Relaxed surfaces of In5Te2Th2 (I4/mmm)

Miller indices refer to the conventional cell with roughly a = 4.5 Å, c = 26.3 Å. A slab's termination, or an adsorbate's site, needn't be the most stable one. Unless it was free, the lattice is the bulk crystal's, which may come from another functional.

A (001) slab (In5Te2Th2), relaxed in RPBE:
9
Lattice="4.4316 0 0 0 4.4316 0 0 0 27.0461" pbc="T T F"
Te 0 0 7.758
Th 2.216 2.216 8.8
In 2.216 0 11.32
In 0 2.216 11.32
In 0 0 13.523
In 2.216 0 15.726
In 0 2.216 15.726
Th 2.216 2.216 18.246
Te 0 0 19.288

A (001) slab with H added as an adsorbate (HIn10Te4Th4), relaxed in RPBE with the first 10 atoms held:
19
Lattice="4.4316 4.4316 0 -4.4316 4.4316 0 0 0 27.0461" pbc="T T F"
Te 0 0 6.508
Te 0 4.432 6.508
Th -2.216 2.216 7.55
Th 2.216 2.216 7.55
In 0 2.216 10.07
In -2.216 4.432 10.07
In 2.216 4.432 10.07
In 0 6.647 10.07
In 0 0 12.273
In 0 4.432 12.273
In 0 2.216 14.336
In -2.216 4.432 14.546
In 2.216 4.432 14.546
In 0 6.647 14.585
H 0 2.216 16.616
Th -2.094 2.216 17.102
Th 2.094 2.216 17.102
Te 0 4.564 18.262
Te 0 8.731 18.262

A (001) slab with CO added as an adsorbate (CIn10OTe4Th4), relaxed in RPBE with the first 10 atoms held:
20
Lattice="4.4316 4.4316 0 -4.4316 4.4316 0 0 0 27.0461" pbc="T T F"
Te 0 0 6.508
Te 0 4.432 6.508
Th -2.216 2.216 7.55
Th 2.216 2.216 7.55
In 0 2.216 10.07
In -2.216 4.432 10.07
In 2.216 4.432 10.07
In 0 6.647 10.07
In 0 0 12.273
In 0 4.432 12.273
In -0.001 2.216 14.496
In -2.216 4.431 14.496
In 2.216 4.432 14.496
In 0 6.647 14.496
Th -2.216 2.215 17.024
Th 2.214 2.214 17.059
Te -0.001 4.431 18.078
Te 4.43 4.43 18.078
C 2.211 2.211 19.756
O 2.21 2.21 20.901
